Relaxed structures: Pnma ZrGe(110) on Fd-3m Si(100)

2 cells of ZrGe(110) on 6 of Si(100), with [001] along [001]; the film is strained by +0.8% and +0.6% in the plane and −0.1% along its normal. The learned potential PET-MAD placed the film on the substrate, for up to three pairs of terminations. DFT then relaxed up to 6 Å on each side of the interface, with the rest of the substrate held and the rest of the film rigid, and the same atoms of each slab alone.

The interface (28 Ge, 12 H, 102 Si and 28 Zr atoms), relaxed in r2SCAN+rVV10:
170
Lattice="3.8403 3.8403 0 -11.5209 11.5209 0 0 0 50.4" pbc="T T F"
H -1.918 5.5 7.687
H 1.923 5.5 7.687
H -5.758 9.34 7.687
H -1.918 9.34 7.687
H -9.598 13.18 7.687
H -5.758 13.18 7.687
H -1.926 3.691 8.837
H 1.915 3.691 8.837
H -5.766 7.531 8.837
H -1.926 7.531 8.837
H -9.606 11.371 8.837
H -5.766 11.371 8.837
Si -1.92 2.223 9.061
Si 1.92 2.223 9.061
Si -5.761 6.063 9.061
Si -1.92 6.063 9.061
Si -9.601 9.904 9.061
Si -5.761 9.904 9.061
Si -0.001 1.895 10.352
Si -3.842 5.736 10.352
Si -0.001 5.736 10.352
Si -7.682 9.576 10.352
Si -3.842 9.576 10.352
Si -7.682 13.416 10.352
Si 0 3.818 11.708
Si -3.84 7.658 11.708
Si 0 7.658 11.708
Si -7.68 11.498 11.708
Si -3.84 11.498 11.708
Si -7.68 15.339 11.708
Si -1.92 3.842 13.064
Si 1.92 3.842 13.064
Si -5.761 7.683 13.064
Si -1.92 7.683 13.064
Si -9.601 11.523 13.064
Si -5.761 11.523 13.064
Si -1.92 1.92 14.419
Si 1.92 1.92 14.419
Si -5.76 5.76 14.419
Si -1.92 5.76 14.419
Si -9.601 9.601 14.419
Si -5.76 9.601 14.419
Si 0 1.92 15.777
Si -3.84 5.76 15.777
Si 0 5.76 15.777
Si -7.681 9.601 15.777
Si -3.84 9.601 15.777
Si -7.681 13.441 15.777
Si 0 0 17.134
Si -3.84 3.84 17.134
Si 0 3.84 17.134
Si -7.681 7.681 17.134
Si -3.84 7.681 17.134
Si -7.681 11.521 17.134
Si -1.92 3.84 18.492
Si 1.92 3.84 18.492
Si -5.76 7.681 18.492
Si -1.92 7.681 18.492
Si -9.601 11.521 18.492
Si -5.76 11.521 18.492
Si -1.92 1.92 19.85
Si 1.92 1.92 19.85
Si -5.76 5.76 19.85
Si -1.92 5.76 19.85
Si -9.601 9.601 19.85
Si -5.76 9.601 19.85
Si 0 1.92 21.208
Si -3.84 5.76 21.208
Si 0 5.76 21.208
Si -7.681 9.601 21.208
Si -3.84 9.601 21.208
Si -7.681 13.441 21.208
Si 0 0 22.565
Si -3.84 3.84 22.565
Si 0 3.84 22.565
Si -7.681 7.681 22.565
Si -3.84 7.681 22.565
Si -7.681 11.521 22.565
Si -1.92 3.84 23.923
Si 1.92 3.84 23.923
Si -5.76 7.681 23.923
Si -1.92 7.681 23.923
Si -9.601 11.521 23.923
Si -5.76 11.521 23.923
Si -1.92 1.92 25.281
Si 1.92 1.92 25.281
Si -5.76 5.76 25.281
Si -1.92 5.76 25.281
Si -9.601 9.601 25.281
Si -5.76 9.601 25.281
Si -0.006 1.945 26.645
Si -7.679 9.579 26.626
Si -7.678 13.406 26.568
Si -3.831 5.703 26.675
Si -0.019 5.826 26.676
Si -3.828 9.593 26.651
Si -7.655 11.516 27.928
Si -7.721 15.295 27.889
Si -0.033 3.896 27.997
Si -3.771 7.65 27.977
Si -7.613 7.687 28.01
Si -3.794 3.844 28.189
Si -9.626 11.521 29.193
Si 1.916 3.794 29.28
Si -5.752 11.522 29.299
Si -5.683 7.737 29.402
Si -1.978 7.637 29.545
Si -1.813 3.779 29.562
Si 1.233 1.864 30.434
Si -4.042 6.093 30.515
Si -9.614 9.683 30.59
Si -1.192 1.666 30.705
Si -5.427 9.64 30.781
Si -2.589 9.663 30.761
Zr -1.619 5.72 31.61
Zr -7.199 11.471 31.768
Ge -2.874 3.13 32.01
Ge -7.828 8.855 32.009
Ge -9.037 13.439 32.444
Ge -3.421 7.567 32.478
Zr -4.807 5.023 32.926
Zr -10.435 10.83 32.924
Zr -4.132 10.156 33.162
Zr 1.708 4.508 33.374
Ge 0.265 1.925 33.731
Ge -5.568 7.624 33.799
Ge -0.359 6.168 34.098
Ge -5.993 12.042 34.083
Zr -1.612 3.772 34.552
Zr -7.299 9.63 34.624
Zr -2.83 6.985 35.106
Zr -8.55 12.779 35.104
Ge -4.093 4.567 35.519
Ge -9.827 10.378 35.522
Ge 1.149 3.209 35.829
Ge -4.589 9.011 35.811
Zr -0.269 0.649 36.269
Zr -6.002 6.409 36.289
Zr 0.336 5.725 36.745
Zr -5.417 11.493 36.743
Ge -1.081 3.139 37.216
Ge -6.841 8.9 37.216
Ge -1.626 7.52 37.551
Ge -7.386 13.281 37.551
Zr -2.885 5.107 37.955
Zr -8.646 10.867 37.955
Zr 1.659 2.563 38.496
Zr -4.101 8.323 38.496
Ge -5.381 5.897 38.924
Ge -11.141 11.658 38.924
Ge -0.129 4.537 39.19
Ge -5.889 10.298 39.19
Zr -1.559 1.921 39.668
Zr -7.32 7.681 39.668
Zr -0.962 7.022 40.184
Zr -6.723 12.783 40.184
Ge -2.36 4.448 40.547
Ge -8.121 10.208 40.547
Ge 2.903 3.042 41.165
Ge -2.858 8.802 41.165
Zr -4.17 6.382 41.34
Zr -9.931 12.143 41.34
Zr 0.331 3.831 41.75
Zr -5.43 9.591 41.75
Ge -0.918 1.415 42.455
Ge -6.678 7.176 42.455
Ge -1.637 5.627 42.726
Ge -7.398 11.388 42.726
Zr -2.959 3.106 42.766
Zr -8.719 8.867 42.766

The strained slab of Pnma ZrGe(110) alone (28 Ge and 28 Zr atoms), relaxed in r2SCAN+rVV10:
56
Lattice="3.8403 3.8403 0 -11.5209 11.5209 0 0 0 24" pbc="T T F"
Ge -2.914 3.051 6.639
Zr -1.62 5.607 6.593
Ge -8.675 8.811 6.639
Zr -7.381 11.367 6.593
Ge -3.284 7.638 6.922
Ge -9.045 13.399 6.922
Zr -4.715 5.009 7.613
Zr -10.476 10.769 7.613
Zr 1.662 4.378 8.035
Zr -4.098 10.138 8.035
Ge 0.248 1.838 8.224
Ge -5.512 7.598 8.224
Ge -0.255 6.194 8.806
Ge -6.016 11.955 8.806
Zr -1.525 3.755 9.18
Zr -7.285 9.516 9.18
Zr -2.804 6.979 9.7
Zr -8.564 12.74 9.7
Ge -4.05 4.56 10.173
Ge -9.811 10.321 10.172
Ge 1.175 3.155 10.456
Ge -4.585 8.916 10.456
Zr -0.247 0.61 10.896
Zr -6.007 6.37 10.896
Zr 0.373 5.67 11.405
Zr -5.387 11.431 11.405
Ge -1.053 3.091 11.84
Ge -6.813 8.851 11.84
Ge -1.598 7.471 12.175
Ge -7.358 13.232 12.175
Zr -2.857 5.058 12.58
Zr -8.617 10.819 12.58
Zr 1.687 2.514 13.121
Zr -4.073 8.275 13.121
Ge -5.353 5.849 13.548
Ge -11.113 11.609 13.548
Ge -0.101 4.489 13.815
Ge -5.861 10.249 13.815
Zr -1.531 1.872 14.292
Zr -7.292 7.632 14.292
Zr -0.934 6.974 14.808
Zr -6.695 12.734 14.808
Ge -2.332 4.399 15.172
Ge -8.093 10.16 15.172
Ge 2.931 2.993 15.79
Ge -2.83 8.754 15.79
Zr -4.142 6.333 15.965
Zr -9.903 12.094 15.965
Zr 0.359 3.782 16.375
Zr -5.402 9.542 16.375
Ge -0.89 1.367 17.079
Ge -6.65 7.127 17.079
Zr -2.931 3.058 17.391
Ge -1.609 5.579 17.35
Zr -8.691 8.818 17.391
Ge -7.37 11.339 17.35

The interface (28 Ge, 12 H, 102 Si and 28 Zr atoms), relaxed in r2SCAN+rVV10:
170
Lattice="3.8403 3.8403 0 -11.5209 11.5209 0 0 0 50.4" pbc="T T F"
H -1.918 5.5 7.426
H 1.923 5.5 7.426
H -5.758 9.34 7.426
H -1.918 9.34 7.426
H -9.598 13.18 7.426
H -5.758 13.18 7.426
H -1.926 3.691 8.576
H 1.915 3.691 8.576
H -5.766 7.531 8.576
H -1.926 7.531 8.576
H -9.606 11.371 8.576
H -5.766 11.371 8.576
Si -1.92 2.223 8.8
Si 1.92 2.223 8.8
Si -5.761 6.063 8.8
Si -1.92 6.063 8.8
Si -9.601 9.904 8.8
Si -5.761 9.904 8.8
Si -0.001 1.895 10.091
Si -3.842 5.736 10.091
Si -0.001 5.736 10.091
Si -7.682 9.576 10.091
Si -3.842 9.576 10.091
Si -7.682 13.416 10.091
Si 0 3.818 11.447
Si -3.84 7.658 11.447
Si 0 7.658 11.447
Si -7.68 11.498 11.447
Si -3.84 11.498 11.447
Si -7.68 15.339 11.447
Si -1.92 3.842 12.803
Si 1.92 3.842 12.803
Si -5.761 7.683 12.803
Si -1.92 7.683 12.803
Si -9.601 11.523 12.803
Si -5.761 11.523 12.803
Si -1.92 1.92 14.158
Si 1.92 1.92 14.158
Si -5.76 5.76 14.158
Si -1.92 5.76 14.158
Si -9.601 9.601 14.158
Si -5.76 9.601 14.158
Si 0 1.92 15.516
Si -3.84 5.76 15.516
Si 0 5.76 15.516
Si -7.681 9.601 15.516
Si -3.84 9.601 15.516
Si -7.681 13.441 15.516
Si 0 0 16.874
Si -3.84 3.84 16.874
Si 0 3.84 16.874
Si -7.681 7.681 16.874
Si -3.84 7.681 16.874
Si -7.681 11.521 16.874
Si -1.92 3.84 18.231
Si 1.92 3.84 18.231
Si -5.76 7.681 18.231
Si -1.92 7.681 18.231
Si -9.601 11.521 18.231
Si -5.76 11.521 18.231
Si -1.92 1.92 19.589
Si 1.92 1.92 19.589
Si -5.76 5.76 19.589
Si -1.92 5.76 19.589
Si -9.601 9.601 19.589
Si -5.76 9.601 19.589
Si 0 1.92 20.947
Si -3.84 5.76 20.947
Si 0 5.76 20.947
Si -7.681 9.601 20.947
Si -3.84 9.601 20.947
Si -7.681 13.441 20.947
Si 0 0 22.305
Si -3.84 3.84 22.305
Si 0 3.84 22.305
Si -7.681 7.681 22.305
Si -3.84 7.681 22.305
Si -7.681 11.521 22.305
Si -1.92 3.84 23.662
Si 1.92 3.84 23.662
Si -5.76 7.681 23.662
Si -1.92 7.681 23.662
Si -9.601 11.521 23.662
Si -5.76 11.521 23.662
Si -1.92 1.92 25.02
Si 1.92 1.92 25.02
Si -5.76 5.76 25.02
Si -1.92 5.76 25.02
Si -9.601 9.601 25.02
Si -5.76 9.601 25.02
Si -7.672 9.657 26.341
Si -7.691 13.4 26.333
Si 0.008 1.913 26.387
Si -3.821 5.71 26.435
Si -0.026 5.787 26.399
Si -3.832 9.597 26.393
Si 0.023 3.863 27.731
Si -7.63 7.757 27.657
Si -7.726 15.29 27.663
Si -3.855 7.654 27.778
Si -7.636 11.544 27.755
Si 0.043 7.635 27.907
Si -9.651 11.495 28.956
Si -5.672 11.6 29.042
Si 1.94 3.94 29.096
Si -5.778 7.841 29.137
Si -1.739 3.574 29.248
Si -1.956 7.901 29.227
Si -2.789 5.56 29.832
Si 1.358 1.939 30.118
Si -8.992 9.639 30.302
Si -5.229 9.761 30.429
Si -2.855 9.941 30.47
Si -1.022 1.649 30.748
Ge -7.878 12.972 31.417
Ge -2.045 6.98 31.572
Zr -4.522 5.581 31.898
Zr -10.304 11.499 31.895
Zr -1.301 4.308 32.192
Zr -7.186 10.247 32.35
Ge 0.203 6.843 32.584
Ge -5.674 12.666 32.736
Ge 0.815 2.699 32.916
Ge -5.224 8.241 32.872
Zr -3.825 10.679 33.316
Zr 2.042 5.066 33.48
Zr -2.667 7.578 34.074
Zr -8.296 13.382 34.128
Ge -5.202 6.136 34.458
Ge -10.888 11.987 34.486
Ge -0.784 5.578 34.705
Ge -6.553 11.335 34.793
Zr -3.218 4.31 35.166
Zr -8.971 10.111 35.2
Zr 0.03 3.094 35.682
Zr -5.725 8.825 35.659
Ge 1.44 5.671 36.13
Ge -4.301 11.417 36.078
Ge -3.797 7.021 36.505
Ge -9.55 12.811 36.509
Zr 3.23 3.689 36.901
Zr -2.531 9.45 36.901
Zr -1.28 6.194 37.404
Zr -7.041 11.954 37.404
Ge -3.891 4.785 37.839
Ge -9.652 10.545 37.839
Ge 0.489 4.218 38.145
Ge -5.272 9.979 38.145
Zr -1.938 2.991 38.63
Zr -7.698 8.752 38.63
Zr 1.309 1.742 39.115
Zr -4.451 7.503 39.115
Ge 2.707 4.282 39.503
Ge -3.054 10.042 39.503
Ge -2.463 5.71 39.851
Ge -8.223 11.47 39.851
Zr -1.225 8.12 40.297
Zr -6.985 13.88 40.297
Zr 0.039 4.95 40.717
Zr -5.722 10.711 40.717
Ge -2.515 3.575 41.436
Ge -8.276 9.335 41.436
Zr -0.581 1.655 41.812
Zr -6.341 7.415 41.812
Ge 1.717 3.111 41.871
Ge -4.043 8.871 41.871
Zr -3.309 6.272 42.343
Zr -9.069 12.032 42.343
Ge -1.819 8.651 42.994
Ge -7.58 14.412 42.994

The strained slab of Pnma ZrGe(110) alone (28 Ge and 28 Zr atoms), relaxed in r2SCAN+rVV10:
56
Lattice="3.8403 3.8403 0 -11.5209 11.5209 0 0 0 25.6" pbc="T T F"
Ge -1.979 7.021 6.968
Ge -7.739 12.782 6.968
Zr -4.339 5.618 7.601
Zr -10.099 11.379 7.601
Zr -1.299 4.442 8.114
Ge 0.245 6.852 8.096
Zr -7.06 10.202 8.114
Ge -5.516 12.613 8.096
Ge 0.645 2.557 8.506
Ge -5.116 8.317 8.506
Zr 1.94 5.005 9.227
Zr -3.82 10.765 9.227
Zr -2.567 7.57 9.642
Zr -8.327 13.331 9.642
Ge -5.164 6.143 10.09
Ge -10.925 11.904 10.09
Ge -0.733 5.642 10.434
Ge -6.493 11.402 10.434
Zr -3.174 4.346 10.832
Zr -8.934 10.106 10.832
Zr 0.051 3.087 11.315
Zr -5.71 8.847 11.315
Ge 1.472 5.697 11.813
Ge -4.289 11.457 11.813
Ge -3.757 7.053 12.113
Ge -9.517 12.813 12.113
Zr 3.256 3.707 12.547
Zr -2.505 9.467 12.547
Zr -1.254 6.211 13.051
Zr -7.015 11.972 13.051
Ge -3.865 4.802 13.486
Ge -9.626 10.563 13.486
Ge 0.515 4.236 13.791
Ge -5.246 9.996 13.791
Zr -1.911 3.009 14.276
Zr -7.672 8.769 14.276
Zr 1.335 1.76 14.762
Zr -4.425 7.52 14.762
Ge 2.733 4.299 15.15
Ge -3.028 10.059 15.15
Ge -2.437 5.727 15.498
Ge -8.197 11.488 15.498
Zr -1.199 8.137 15.944
Zr -6.959 13.897 15.944
Zr 0.065 4.968 16.364
Zr -5.695 10.728 16.364
Ge -2.489 3.592 17.082
Ge -8.249 9.353 17.082
Zr -0.554 1.672 17.459
Ge 1.744 3.128 17.518
Zr -6.315 7.432 17.459
Ge -4.017 8.889 17.518
Zr -3.283 6.289 17.99
Zr -9.043 12.05 17.99
Ge -1.793 8.668 18.641
Ge -7.554 14.429 18.641
